Relaxed structures from a DFT study of Cd on Al's site at the I2 stacking fault on (0001) in AlN (P63mc)

They can include metastable forms and reference structures, such as a clean host or a free molecule. Learned potentials proposed many of the starting structures, and made any amorphous part.

A guest at one site (Al119CdN120, charge -1), relaxed in r2SCAN:
240
Lattice="9.3213 -5.3817 0 0 10.7633 0 -1.5536 -0.8969 24.9637" pbc="T T T"
N 4.662 -2.69 1.856
N 7.77 -2.691 1.856
N 0.001 0 1.857
N 3.108 0.001 1.856
N 6.215 0 1.855
N 1.555 2.691 1.856
N 4.66 2.691 1.854
N 7.768 2.691 1.856
N 0.001 5.382 1.856
N 3.108 5.382 1.855
N 6.215 5.381 1.856
N 1.554 8.074 1.856
Al 6.216 -3.587 2.453
Al 1.554 -0.896 2.455
Al 4.661 -0.896 2.455
Al 7.769 -0.897 2.452
Al 0.001 1.794 2.455
Al 3.108 1.794 2.455
Al 6.214 1.794 2.453
Al 1.555 4.485 2.455
Al 4.661 4.484 2.453
Al 7.769 4.485 2.454
Al 0.001 7.176 2.453
Al 3.108 7.176 2.452
N 6.216 -3.588 4.343
N 1.554 -0.896 4.346
N 4.662 -0.897 4.346
N 7.769 -0.898 4.342
N 0.001 1.794 4.346
N 3.108 1.794 4.346
N 6.213 1.794 4.342
N 1.554 4.485 4.346
N 4.661 4.484 4.342
N 7.768 4.485 4.346
N 0.001 7.177 4.343
N 3.107 7.177 4.342
Al 4.662 -2.693 4.945
Al 7.769 -2.691 4.948
Al 0.001 0 4.949
Al 3.108 0 4.949
Al 6.217 0.001 4.945
Al 1.554 2.691 4.949
Al 4.661 2.691 4.949
Al 7.768 2.689 4.945
Al -0.001 5.384 4.945
Al 3.109 5.384 4.945
Al 6.212 5.382 4.945
Al 1.554 8.073 4.948
N 4.664 -2.696 6.831
N 7.769 -2.691 6.838
N -0.002 -0.001 6.838
N 3.11 -0.001 6.838
N 6.221 0.001 6.831
N 1.554 2.694 6.838
N 4.661 2.691 6.838
N 7.766 2.685 6.831
N -0.003 5.387 6.831
N 3.111 5.387 6.831
N 6.208 5.382 6.831
N 1.554 8.073 6.838
Al 6.217 -3.59 7.445
Al 1.554 -0.896 7.447
Al 4.671 -0.902 7.43
Al 7.772 -0.897 7.445
Al 0.001 1.794 7.447
Al 3.107 1.794 7.447
Al 6.213 1.791 7.445
Al 1.554 4.496 7.43
Al 4.658 4.485 7.445
Al 7.759 4.479 7.43
Al -0.001 7.179 7.445
Al 3.109 7.179 7.445
N 6.222 -3.596 9.336
N 1.554 -0.893 9.334
N 4.69 -0.913 9.302
N 7.779 -0.899 9.336
N 0.004 1.792 9.334
N 3.104 1.792 9.334
N 6.207 1.786 9.336
N 1.554 4.518 9.302
N 4.65 4.483 9.336
N 7.74 4.469 9.302
N -0.003 7.186 9.336
N 3.111 7.186 9.336
Al 4.672 -2.692 9.942
Al 7.777 -2.696 9.945
Al -0.028 -0.016 9.926
Al 3.136 -0.016 9.926
Al 6.221 -0.009 9.942
Al 1.554 2.723 9.926
Al 4.652 2.686 9.945
Al 7.757 2.69 9.942
Al 0.005 5.392 9.942
Al 3.103 5.392 9.942
Al 6.208 5.373 9.942
Al 1.554 8.083 9.945
N 4.689 -2.717 11.847
N -0.213 -0.123 11.764
N 3.321 -0.123 11.764
N 6.252 -0.011 11.848
N 7.74 2.664 11.847
N 1.554 2.937 11.764
N -0.009 5.42 11.848
N 3.117 5.42 11.848
N 6.177 5.371 11.848
N 7.771 -2.692 11.851
N 4.658 2.689 11.851
N 1.554 8.076 11.851
Al 7.736 -4.497 12.449
Al 3.135 -1.815 12.449
Al 4.694 0.884 12.449
Al -0.005 3.623 12.449
Al 3.113 3.623 12.449
Al -0.027 8.948 12.449
Al 6.22 -1.797 12.455
Cd 1.554 0.897 12.471
Al 7.768 0.897 12.459
Al 6.209 3.585 12.455
Al 1.554 6.285 12.455
Al 4.661 6.279 12.459
N 7.763 -4.481 14.373
N 3.107 -1.8 14.372
N 6.211 -1.792 14.372
N 4.667 0.901 14.372
N 7.769 0.897 14.375
N -0.005 3.591 14.372
N 3.114 3.591 14.372
N 6.219 3.59 14.372
N 1.554 6.275 14.372
N 4.661 6.279 14.375
N 0.001 8.963 14.372
N 1.554 0.897 14.675
Al 6.213 -3.586 14.973
Al 1.554 -0.912 15.01
Al 4.655 -0.893 14.969
Al 7.766 -0.896 14.973
Al -0.012 1.802 15.01
Al 3.121 1.802 15.01
Al 6.217 1.796 14.973
Al 1.554 4.477 14.97
Al 4.664 4.486 14.973
Al 7.775 4.489 14.97
Al 0.001 7.173 14.973
Al 3.107 7.173 14.973
N 6.21 -3.586 16.876
N 1.554 -0.933 16.915
N 4.66 -0.896 16.876
N 7.764 -0.893 16.876
N -0.03 1.812 16.915
N 3.139 1.812 16.915
N 6.221 1.796 16.876
N 1.554 4.483 16.876
N 4.666 4.489 16.876
N 7.771 4.486 16.876
N 0 7.17 16.876
N 3.109 7.17 16.876
Al 1.554 0.897 17.409
Al 7.759 -4.484 17.473
Al 3.112 -1.802 17.473
Al 6.214 -1.793 17.46
Al 4.671 0.898 17.473
Al 7.769 0.897 17.461
Al -0.004 3.596 17.473
Al 3.113 3.596 17.473
Al 6.217 3.589 17.46
Al 1.554 6.277 17.46
Al 4.662 6.279 17.461
Al -0.003 8.961 17.473
N 1.554 0.897 19.342
N 7.762 -4.488 19.371
N 3.115 -1.798 19.371
N 6.217 -1.795 19.363
N 4.668 0.893 19.371
N 7.769 0.897 19.364
N 0.001 3.596 19.371
N 3.108 3.596 19.371
N 6.214 3.587 19.363
N 1.554 6.281 19.363
N 4.662 6.279 19.364
N -0.006 8.966 19.371
Al 1.554 -0.892 19.935
Al 0.004 1.792 19.935
Al 3.104 1.792 19.935
Al 6.214 -3.587 19.953
Al 4.664 -0.898 19.954
Al 7.767 -0.896 19.953
Al 6.217 1.795 19.953
Al 1.554 4.488 19.954
Al 4.663 4.486 19.953
Al 7.766 4.483 19.954
Al 0 7.174 19.953
Al 3.108 7.174 19.953
N 1.554 -0.896 21.841
N 0.001 1.794 21.841
N 3.107 1.794 21.841
N 6.214 -3.586 21.851
N 4.663 -0.897 21.851
N 7.767 -0.896 21.851
N 6.216 1.795 21.851
N 1.554 4.486 21.851
N 4.663 4.486 21.851
N 7.768 4.484 21.851
N 0.001 7.174 21.851
N 3.108 7.174 21.851
Al 7.77 -4.484 22.434
Al 3.106 -1.793 22.434
Al 6.215 -1.793 22.44
Al 1.554 0.897 22.431
Al 4.66 0.898 22.434
Al 7.769 0.897 22.44
Al 0.001 3.586 22.434
Al 3.108 3.586 22.434
Al 6.215 3.588 22.44
Al 1.554 6.279 22.44
Al 4.662 6.279 22.44
Al 0.002 8.971 22.434
N 7.769 -4.484 24.332
N 3.107 -1.793 24.332
N 6.215 -1.794 24.336
N 1.554 0.897 24.33
N 4.661 0.898 24.332
N 7.769 0.897 24.335
N 0.001 3.587 24.332
N 3.108 3.587 24.332
N 6.215 3.588 24.335
N 1.554 6.279 24.336
N 4.662 6.279 24.335
N 0.001 8.97 24.332
Al 3.108 -3.587 24.927
Al 6.216 -3.588 24.927
Al -1.552 -0.896 24.926
Al 1.554 -0.896 24.926
Al 4.661 -0.896 24.925
Al 0.001 1.794 24.926
Al 3.107 1.794 24.925
Al 6.214 1.794 24.927
Al -1.552 4.485 24.927
Al 1.554 4.484 24.925
Al 4.661 4.484 24.927
Al 0.001 7.177 24.927

A guest at one site (Al119CdN120, charge -1), relaxed in r2SCAN:
240
Lattice="9.3213 -5.3817 0 0 10.7633 0 -1.5536 -0.8969 24.9637" pbc="T T T"
N 4.66 -2.691 1.848
N 4.661 2.691 1.848
N 0 5.381 1.848
N 7.769 -2.691 1.853
N 0 0 1.853
N 3.107 -0.001 1.853
N 6.214 0 1.85
N 1.553 2.691 1.853
N 7.767 2.691 1.853
N 3.107 5.381 1.85
N 6.214 5.381 1.853
N 1.554 8.073 1.853
Al 6.213 -3.587 2.451
Al 1.553 -0.897 2.458
Al 4.662 -0.898 2.453
Al 7.768 -0.896 2.453
Al 0 1.793 2.458
Al 3.109 1.795 2.451
Al 6.213 1.793 2.453
Al 1.553 4.486 2.453
Al 4.66 4.483 2.453
Al 7.769 4.485 2.458
Al 0 7.173 2.451
Al 3.109 7.175 2.453
N 6.21 -3.586 4.336
N 1.553 -0.897 4.346
N 4.663 -0.899 4.339
N 7.768 -0.894 4.339
N 0 1.793 4.346
N 3.111 1.796 4.336
N 6.211 1.792 4.339
N 1.553 4.488 4.339
N 4.658 4.482 4.339
N 7.768 4.485 4.346
N 0 7.171 4.336
N 3.11 7.174 4.339
Al 7.762 -2.688 4.941
Al 3.113 0.003 4.941
Al 6.214 0 4.949
Al 1.559 2.694 4.941
Al 7.768 2.684 4.941
Al 3.107 5.382 4.949
Al 6.209 5.385 4.941
Al 1.553 8.066 4.941
Al 4.659 -2.69 4.952
Al 0 0 4.964
Al 4.662 2.691 4.952
Al 0 5.38 4.952
N 4.656 -2.688 6.843
N 7.752 -2.682 6.819
N 3.123 0.009 6.819
N 6.214 0 6.835
N 1.57 2.7 6.819
N 4.665 2.693 6.843
N 7.768 2.672 6.819
N 0 5.376 6.843
N 3.107 5.382 6.835
N 6.199 5.391 6.819
N 1.553 8.054 6.819
N 0 0 6.857
Al 6.215 -3.588 7.441
Al 1.58 -0.912 7.433
Al 4.663 -0.894 7.45
Al 7.764 -0.897 7.449
Al 0 1.825 7.433
Al 3.107 1.794 7.441
Al 6.216 1.791 7.45
Al 1.557 4.485 7.45
Al 4.659 4.488 7.449
Al 7.741 4.469 7.433
Al 0 7.176 7.441
Al 3.106 7.172 7.449
N 6.216 -3.589 9.339
N 1.769 -1.022 9.26
N 4.697 -0.903 9.344
N 7.754 -0.862 9.344
N 3.106 1.793 9.339
N 6.191 1.765 9.344
N 0 2.043 9.26
N 7.552 4.36 9.26
N 1.567 4.519 9.344
N 4.624 4.479 9.344
N 3.13 7.146 9.344
N 0 7.177 9.339
Al 4.663 -2.692 9.932
Al 7.761 -2.659 9.934
Al 3.138 -0.01 9.934
Al 6.214 0 9.947
Al 1.561 2.722 9.934
Al 4.659 2.689 9.932
Al 7.744 2.669 9.934
Al 0 5.384 9.932
Al 3.107 5.382 9.947
Al 6.183 5.372 9.934
Al 1.577 8.05 9.934
Cd 0 0 9.978
N 4.656 -2.688 11.853
N 7.76 -2.69 11.86
N 3.112 0.006 11.86
N 6.214 0 11.864
N 1.561 2.691 11.86
N 4.666 2.694 11.853
N 7.771 2.684 11.86
N 0 5.376 11.853
N 3.107 5.382 11.864
N 6.21 5.388 11.86
N 1.55 8.065 11.86
N 0 0 12.153
Al 7.758 -4.479 12.502
Al 3.1 -1.79 12.452
Al 6.209 -1.795 12.459
Al 1.563 0.902 12.502
Al 4.663 0.901 12.459
Al 7.771 0.893 12.459
Al 0 3.579 12.452
Al 3.112 3.587 12.459
Al 6.222 3.592 12.452
Al 1.551 6.275 12.459
Al 4.659 6.283 12.459
Al 0 8.958 12.502
N 7.744 -4.471 14.424
N 3.103 -1.792 14.372
N 6.207 -1.792 14.376
N 1.578 0.911 14.424
N 4.666 0.902 14.376
N 7.77 0.889 14.376
N 0 3.583 14.372
N 3.115 3.59 14.376
N 6.218 3.59 14.372
N 1.552 6.271 14.376
N 4.655 6.284 14.376
N 0 8.941 14.424
Al 6.2 -3.58 14.99
Al 1.55 -0.895 14.981
Al 4.656 -0.892 14.97
Al 7.766 -0.904 14.97
Al 0 1.79 14.981
Al 3.121 1.802 14.99
Al 6.221 1.795 14.97
Al 1.555 4.478 14.97
Al 4.665 4.489 14.97
Al 7.771 4.486 14.981
Al 0 7.159 14.99
Al 3.1 7.177 14.97
N 6.205 -3.582 16.887
N 1.555 -0.898 16.882
N 4.659 -0.895 16.873
N 7.766 -0.9 16.873
N 0 1.796 16.882
N 3.117 1.799 16.887
N 6.217 1.794 16.873
N 1.555 4.482 16.873
N 4.662 4.487 16.873
N 7.766 4.483 16.882
N 0 7.164 16.887
N 3.104 7.176 16.873
Al 7.765 -4.483 17.457
Al 3.107 -1.794 17.461
Al 6.211 -1.791 17.463
Al 1.557 0.898 17.457
Al 4.665 0.898 17.463
Al 7.766 0.892 17.463
Al 0 3.587 17.461
Al 3.11 3.591 17.463
Al 6.214 3.588 17.461
Al 1.555 6.274 17.463
Al 4.656 6.279 17.463
Al 0 8.966 17.457
N 7.767 -4.484 19.358
N 3.109 -1.795 19.359
N 6.214 -1.792 19.361
N 1.555 0.897 19.358
N 4.662 0.896 19.361
N 7.766 0.895 19.361
N 0 3.589 19.359
N 3.107 3.589 19.361
N 6.213 3.587 19.359
N 1.555 6.277 19.361
N 4.659 6.278 19.361
N 0 8.968 19.358
Al 6.214 -3.588 19.946
Al 1.553 -0.897 19.945
Al 4.66 -0.897 19.95
Al 7.768 -0.897 19.95
Al 0 1.793 19.945
Al 3.107 1.794 19.946
Al 6.214 1.794 19.95
Al 1.554 4.484 19.95
Al 4.661 4.485 19.95
Al 7.768 4.485 19.945
Al 0 7.175 19.946
Al 3.107 7.175 19.95
N 6.214 -3.588 21.842
N 1.553 -0.897 21.841
N 4.66 -0.897 21.844
N 7.768 -0.897 21.844
N 0 1.793 21.841
N 3.107 1.794 21.842
N 6.214 1.794 21.844
N 1.553 4.484 21.844
N 4.661 4.485 21.844
N 7.768 4.484 21.841
N 0 7.175 21.842
N 3.107 7.175 21.844
Al 7.768 -4.485 22.435
Al 3.106 -1.794 22.436
Al 6.214 -1.795 22.436
Al 1.553 0.896 22.434
Al 4.661 0.897 22.436
Al 7.768 0.897 22.437
Al 0 3.586 22.436
Al 3.107 3.587 22.436
Al 6.215 3.588 22.437
Al 1.553 6.278 22.436
Al 4.661 6.278 22.437
Al 0 8.969 22.435
N 7.768 -4.485 24.328
N 3.106 -1.794 24.328
N 6.214 -1.795 24.328
N 1.553 0.896 24.328
N 4.661 0.897 24.328
N 7.768 0.897 24.329
N 0 3.587 24.328
N 3.107 3.588 24.328
N 6.215 3.588 24.329
N 1.553 6.278 24.328
N 4.661 6.278 24.329
N 0 8.969 24.328
Al 6.215 -3.588 24.927
Al 1.553 -0.897 24.926
Al 4.661 -0.897 24.925
Al 7.768 -0.898 24.924
Al -0.001 1.793 24.926
Al 3.107 1.794 24.924
Al 6.214 1.794 24.927
Al 1.553 4.484 24.925
Al 4.661 4.484 24.927
Al 7.768 4.485 24.927
Al 0 7.176 24.927
Al 3.107 7.176 24.924

A guest at one site (Al119CdN120, charge -1), relaxed in r2SCAN:
240
Lattice="9.3213 -5.3817 0 0 10.7633 0 -1.5536 -0.8969 24.9637" pbc="T T T"
N 4.661 -2.691 1.863
N 7.768 -2.691 1.863
N 0 0 1.864
N 3.107 0.001 1.86
N 6.215 0.001 1.86
N 1.554 2.69 1.86
N 4.661 2.691 1.858
N 7.768 2.69 1.86
N 0.001 5.382 1.863
N 3.108 5.382 1.86
N 6.214 5.381 1.86
N 1.554 8.073 1.863
Al 6.215 -3.588 2.455
Al 1.555 -0.896 2.455
Al 4.661 -0.896 2.454
Al 7.768 -0.897 2.456
Al 0.001 1.794 2.455
Al 3.108 1.794 2.453
Al 6.214 1.794 2.453
Al 1.555 4.484 2.454
Al 4.661 4.484 2.453
Al 7.768 4.484 2.454
Al 0 7.176 2.455
Al 3.108 7.175 2.456
N 6.215 -3.588 4.347
N 1.554 -0.897 4.349
N 4.662 -0.896 4.348
N 7.768 -0.897 4.349
N 0.001 1.794 4.349
N 3.108 1.794 4.347
N 6.215 1.794 4.347
N 1.555 4.485 4.348
N 4.661 4.485 4.347
N 7.768 4.484 4.348
N 0 7.176 4.347
N 3.108 7.176 4.349
Al 4.662 -2.691 4.946
Al 7.768 -2.692 4.946
Al 0 0 4.947
Al 3.108 0 4.946
Al 6.215 0 4.947
Al 1.555 2.691 4.946
Al 4.661 2.691 4.945
Al 7.768 2.69 4.946
Al 0.001 5.382 4.946
Al 3.108 5.382 4.947
Al 6.214 5.382 4.946
Al 1.553 8.073 4.946
N 4.663 -2.69 6.836
N 7.768 -2.693 6.836
N -0.001 -0.001 6.838
N 3.108 0 6.836
N 6.216 -0.001 6.838
N 1.554 2.691 6.836
N 4.661 2.691 6.836
N 7.769 2.689 6.836
N 0.002 5.383 6.836
N 3.108 5.383 6.838
N 6.213 5.383 6.836
N 1.552 8.073 6.836
Al 6.215 -3.588 7.444
Al 1.554 -0.897 7.439
Al 4.661 -0.897 7.439
Al 7.772 -0.899 7.437
Al 0.001 1.794 7.439
Al 3.108 1.794 7.439
Al 6.215 1.794 7.439
Al 1.554 4.485 7.439
Al 4.661 4.485 7.439
Al 7.764 4.482 7.438
Al 0.001 7.176 7.444
Al 3.108 7.18 7.437
N 6.215 -3.588 9.336
N 1.553 -0.895 9.326
N 4.662 -0.895 9.326
N 7.779 -0.903 9.324
N 0.001 1.792 9.326
N 3.108 1.794 9.327
N 6.214 1.792 9.326
N 1.556 4.485 9.326
N 4.659 4.485 9.326
N 7.758 4.479 9.324
N 0.001 7.176 9.336
N 3.108 7.188 9.324
Al 4.661 -2.685 9.941
Al 7.773 -2.694 9.94
Al -0.01 -0.006 9.922
Al 3.108 0.001 9.936
Al 6.225 -0.006 9.922
Al 1.555 2.69 9.936
Al 4.66 2.69 9.936
Al 7.763 2.688 9.941
Al 0.005 5.379 9.941
Al 3.108 5.394 9.922
Al 6.21 5.379 9.941
Al 1.554 8.078 9.94
N 4.663 -2.679 11.843
N 7.777 -2.699 11.843
N -0.028 -0.017 11.804
N 3.108 0.003 11.832
N 6.243 -0.017 11.804
N 1.557 2.689 11.832
N 4.658 2.689 11.832
N 7.759 2.683 11.843
N 0.012 5.378 11.843
N 3.108 5.415 11.804
N 6.204 5.378 11.843
N 1.552 8.084 11.843
Al 1.526 0.881 12.436
Al 4.689 0.881 12.436
Al 3.108 3.62 12.436
Al 7.762 -4.495 12.457
Al 3.108 -1.781 12.463
Al 6.226 -1.794 12.457
Al 7.774 0.887 12.457
Al 0.012 3.581 12.463
Al 6.203 3.581 12.463
Al 1.56 6.289 12.457
Al 4.656 6.289 12.457
Al -0.011 8.969 12.457
N 1.338 0.772 14.27
N 4.877 0.772 14.27
N 3.108 3.837 14.27
N 7.73 -4.498 14.363
N 3.108 -1.786 14.37
N 6.245 -1.821 14.363
N 7.807 0.884 14.363
N 0.008 3.584 14.37
N 6.208 3.584 14.37
N 1.546 6.318 14.363
N 4.669 6.318 14.363
N -0.03 8.942 14.363
Al 6.215 -3.588 14.973
Al 1.522 -0.915 14.962
Al 4.693 -0.915 14.962
Al 7.777 -0.902 14.97
Al -0.031 1.775 14.962
Cd 3.108 1.794 14.962
Al 6.246 1.775 14.962
Al 1.555 4.521 14.962
Al 4.661 4.521 14.962
Al 7.759 4.479 14.97
Al 0.001 7.175 14.974
Al 3.108 7.186 14.97
N 6.215 -3.588 16.877
N 1.548 -0.898 16.874
N 4.668 -0.898 16.874
N 7.772 -0.899 16.875
N -0.003 1.789 16.874
N 6.219 1.789 16.874
N 1.557 4.491 16.874
N 4.659 4.491 16.874
N 7.764 4.482 16.875
N 0.001 7.175 16.877
N 3.108 7.18 16.875
N 3.108 1.794 17.159
Al 7.767 -4.487 17.462
Al 3.108 -1.785 17.457
Al 6.218 -1.795 17.462
Al 1.543 0.89 17.503
Al 4.672 0.89 17.503
Al 7.77 0.895 17.462
Al 0.009 3.583 17.457
Al 3.108 3.601 17.503
Al 6.207 3.583 17.457
Al 1.555 6.281 17.462
Al 4.66 6.281 17.462
Al -0.002 8.969 17.462
N 7.763 -4.486 19.366
N 3.108 -1.791 19.366
N 6.219 -1.798 19.366
N 1.525 0.88 19.407
N 4.691 0.88 19.407
N 7.773 0.895 19.366
N 0.003 3.586 19.366
N 3.108 3.622 19.407
N 6.213 3.586 19.366
N 1.553 6.284 19.366
N 4.662 6.284 19.366
N -0.003 8.966 19.366
Al 3.108 1.794 19.907
Al 6.215 -3.588 19.952
Al 1.549 -0.905 19.964
Al 4.666 -0.905 19.964
Al 7.77 -0.898 19.95
Al -0.009 1.794 19.964
Al 6.224 1.794 19.964
Al 1.55 4.493 19.964
Al 4.666 4.493 19.964
Al 7.767 4.484 19.95
Al 0.001 7.176 19.952
Al 3.108 7.178 19.95
N 3.108 1.794 21.837
N 6.215 -3.588 21.854
N 1.554 -0.905 21.863
N 4.661 -0.905 21.863
N 7.767 -0.896 21.853
N -0.006 1.798 21.863
N 6.222 1.798 21.863
N 1.548 4.489 21.863
N 4.668 4.489 21.863
N 7.77 4.486 21.853
N 0.001 7.176 21.854
N 3.108 7.174 21.853
Al 7.767 -4.485 22.444
Al 3.108 -1.797 22.445
Al 6.216 -1.795 22.444
Al 1.557 0.899 22.428
Al 4.658 0.899 22.428
Al 7.77 0.896 22.444
Al -0.002 3.59 22.445
Al 3.108 3.584 22.428
Al 6.218 3.59 22.445
Al 1.554 6.28 22.444
Al 4.662 6.28 22.444
Al -0.001 8.968 22.444
N 7.767 -4.486 24.342
N 3.108 -1.795 24.343
N 6.216 -1.794 24.342
N 1.554 0.897 24.333
N 4.661 0.897 24.333
N 7.77 0.896 24.342
N 0 3.588 24.343
N 3.108 3.587 24.333
N 6.216 3.588 24.343
N 1.554 6.28 24.342
N 4.661 6.28 24.342
N -0.001 8.969 24.342
Al 6.215 -3.588 24.931
Al 1.554 -0.895 24.926
Al 4.662 -0.895 24.926
Al 7.769 -0.897 24.932
Al 0.002 1.793 24.926
Al 3.108 1.794 24.923
Al 6.214 1.793 24.926
Al 1.556 4.484 24.926
Al 4.66 4.484 24.926
Al 7.768 4.485 24.932
Al 0.001 7.176 24.931
Al 3.108 7.176 24.932

A guest at one site (Al119CdN120, charge -1), relaxed in r2SCAN:
240
Lattice="9.3213 -5.3817 0 0 10.7633 0 -1.5536 -0.8969 24.9637" pbc="T T T"
N 4.66 -2.696 1.847
N 7.765 -2.689 1.847
N -0.004 -0.003 1.843
N 6.219 -0.003 1.843
N 7.771 2.693 1.847
N -0.003 5.382 1.847
N 3.107 5.386 1.843
N 6.218 5.382 1.847
N 1.554 8.068 1.847
N 3.107 -0.001 1.853
N 1.553 2.69 1.853
N 4.661 2.69 1.853
Al 1.548 -0.901 2.449
Al 4.667 -0.901 2.449
Al -0.006 1.79 2.449
Al 6.22 1.79 2.449
Al 1.554 4.491 2.449
Al 4.661 4.491 2.449
Al 6.215 -3.589 2.458
Al 7.769 -0.898 2.461
Al 3.107 1.793 2.469
Al 7.767 4.484 2.461
Al 0 7.175 2.458
Al 3.107 7.176 2.461
N 6.215 -3.589 4.344
N 1.537 -0.907 4.325
N 4.678 -0.907 4.326
N -0.017 1.783 4.325
N 6.231 1.783 4.325
N 1.554 4.504 4.325
N 4.661 4.504 4.325
N 0 7.175 4.344
N 7.772 -0.9 4.352
N 3.107 1.793 4.359
N 7.764 4.482 4.352
N 3.107 7.179 4.352
Al 3.107 -0.031 4.936
Al 1.527 2.705 4.935
Al 4.687 2.705 4.936
Al 4.664 -2.692 4.958
Al 7.766 -2.694 4.958
Al 0.002 0 4.951
Al 6.213 0 4.951
Al 7.77 2.688 4.958
Al 0.002 5.384 4.958
Al 3.107 5.379 4.951
Al 6.213 5.384 4.958
Al 1.551 8.071 4.958
N 3.107 -0.253 6.759
N 1.336 2.816 6.759
N 4.879 2.816 6.759
N 4.674 -2.728 6.852
N 7.73 -2.684 6.852
N 0.006 0.003 6.851
N 6.209 0.003 6.851
N 7.806 2.698 6.852
N -0.025 5.41 6.852
N 3.107 5.374 6.851
N 6.24 5.41 6.852
N 1.541 8.035 6.852
Al 1.553 -0.932 7.441
Al 4.661 -0.932 7.441
Al 7.762 -0.894 7.441
Al -0.029 1.81 7.441
Al 6.244 1.81 7.441
Al 1.525 4.501 7.441
Al 4.69 4.501 7.441
Al 7.774 4.487 7.441
Al 3.107 7.168 7.441
Al 6.215 -3.588 7.455
Cd 3.107 1.793 7.464
Al 0 7.175 7.455
N 7.763 -0.895 9.348
N 7.773 4.487 9.348
N 3.107 7.169 9.348
N 6.215 -3.588 9.359
N 1.557 -0.903 9.354
N 4.658 -0.903 9.354
N -0.003 1.799 9.354
N 6.218 1.799 9.354
N 1.547 4.484 9.354
N 4.668 4.484 9.354
N 0 7.175 9.359
N 3.107 1.793 9.633
Al 4.658 -2.695 9.941
Al 7.767 -2.687 9.941
Al 0.008 0.004 9.933
Al 6.207 0.004 9.933
Al 7.77 2.694 9.941
Al -0.004 5.38 9.941
Al 3.107 5.372 9.933
Al 6.219 5.38 9.941
Al 1.557 8.068 9.941
Al 3.107 -0.011 9.988
Al 1.545 2.695 9.988
Al 4.67 2.695 9.988
N 4.659 -2.699 11.859
N 7.763 -2.686 11.859
N 0.005 0.002 11.855
N 3.107 -0.028 11.907
N 6.21 0.002 11.855
N 1.53 2.704 11.907
N 4.684 2.704 11.907
N 7.773 2.696 11.859
N -0.007 5.383 11.859
N 3.107 5.375 11.855
N 6.222 5.383 11.859
N 1.556 8.064 11.859
Al 7.773 -4.481 12.453
Al 3.107 -1.811 12.475
Al 6.208 -1.792 12.453
Al 1.557 0.898 12.467
Al 4.658 0.898 12.467
Al 7.763 0.901 12.454
Al -0.014 3.595 12.475
Al 3.107 3.584 12.467
Al 6.228 3.595 12.475
Al 1.553 6.271 12.453
Al 4.662 6.271 12.454
Al 0.007 8.971 12.453
N 7.771 -4.483 14.369
N 3.107 -1.805 14.385
N 6.211 -1.794 14.369
N 1.553 0.896 14.383
N 4.662 0.896 14.383
N 7.765 0.899 14.369
N -0.009 3.592 14.385
N 3.107 3.588 14.383
N 6.224 3.592 14.385
N 1.553 6.274 14.369
N 4.662 6.274 14.369
N 0.004 8.97 14.369
Al 6.215 -3.588 14.967
Al 1.556 -0.899 14.973
Al 4.659 -0.899 14.973
Al 7.761 -0.894 14.974
Al 0 1.796 14.973
Al 3.107 1.793 14.975
Al 6.215 1.796 14.973
Al 1.551 4.483 14.973
Al 4.663 4.483 14.973
Al 7.775 4.488 14.974
Al 0 7.175 14.967
Al 3.107 7.167 14.974
N 6.215 -3.588 16.865
N 1.554 -0.899 16.87
N 4.661 -0.899 16.87
N 7.765 -0.896 16.87
N 0 1.794 16.87
N 3.107 1.793 16.872
N 6.215 1.794 16.87
N 1.553 4.484 16.87
N 4.662 4.484 16.87
N 7.771 4.486 16.87
N 0 7.175 16.865
N 3.107 7.171 16.87
Al 7.768 -4.484 17.458
Al 3.107 -1.797 17.456
Al 6.213 -1.795 17.458
Al 1.553 0.896 17.457
Al 4.661 0.896 17.457
Al 7.768 0.897 17.458
Al -0.001 3.588 17.456
Al 3.107 3.587 17.457
Al 6.216 3.588 17.456
Al 1.553 6.277 17.458
Al 4.662 6.277 17.458
Al 0.001 8.968 17.458
N 7.768 -4.485 19.352
N 3.107 -1.795 19.351
N 6.214 -1.795 19.352
N 1.554 0.896 19.352
N 4.661 0.896 19.352
N 7.769 0.897 19.352
N 0 3.587 19.351
N 3.107 3.587 19.352
N 6.215 3.587 19.352
N 1.553 6.278 19.352
N 4.662 6.278 19.352
N 0.001 8.968 19.352
Al 6.215 -3.589 19.946
Al 1.554 -0.898 19.945
Al 4.66 -0.898 19.945
Al 7.768 -0.898 19.945
Al 0 1.793 19.945
Al 3.107 1.793 19.945
Al 6.214 1.793 19.944
Al 1.554 4.484 19.945
Al 4.661 4.484 19.944
Al 7.769 4.484 19.945
Al 0 7.175 19.946
Al 3.108 7.175 19.945
N 6.215 -3.589 21.837
N 1.554 -0.898 21.837
N 4.661 -0.898 21.837
N 7.768 -0.898 21.836
N 0 1.793 21.837
N 3.107 1.793 21.837
N 6.214 1.793 21.836
N 1.554 4.484 21.837
N 4.661 4.484 21.836
N 7.769 4.484 21.837
N 0 7.175 21.837
N 3.108 7.175 21.836
Al 7.768 -4.485 22.436
Al 3.107 -1.795 22.435
Al 6.215 -1.795 22.433
Al 1.554 0.896 22.436
Al 4.661 0.897 22.435
Al 7.768 0.896 22.434
Al 0 3.587 22.435
Al 3.108 3.587 22.435
Al 6.214 3.587 22.433
Al 1.554 6.278 22.433
Al 4.661 6.278 22.434
Al 0.001 8.969 22.436
N 7.768 -4.485 24.325
N 3.107 -1.795 24.325
N 6.215 -1.795 24.32
N 1.554 0.896 24.325
N 4.661 0.897 24.324
N 7.768 0.896 24.322
N 0 3.587 24.325
N 3.108 3.587 24.324
N 6.214 3.587 24.32
N 1.554 6.279 24.32
N 4.661 6.278 24.322
N 0.001 8.968 24.325
Al 6.213 -3.587 24.925
Al 1.554 -0.897 24.929
Al 4.663 -0.899 24.923
Al 7.766 -0.897 24.925
Al 0.001 1.793 24.929
Al 3.107 1.793 24.929
Al 6.216 1.794 24.925
Al 1.554 4.486 24.923
Al 4.663 4.484 24.925
Al 7.766 4.483 24.923
Al 0.001 7.173 24.925
Al 3.107 7.173 24.925
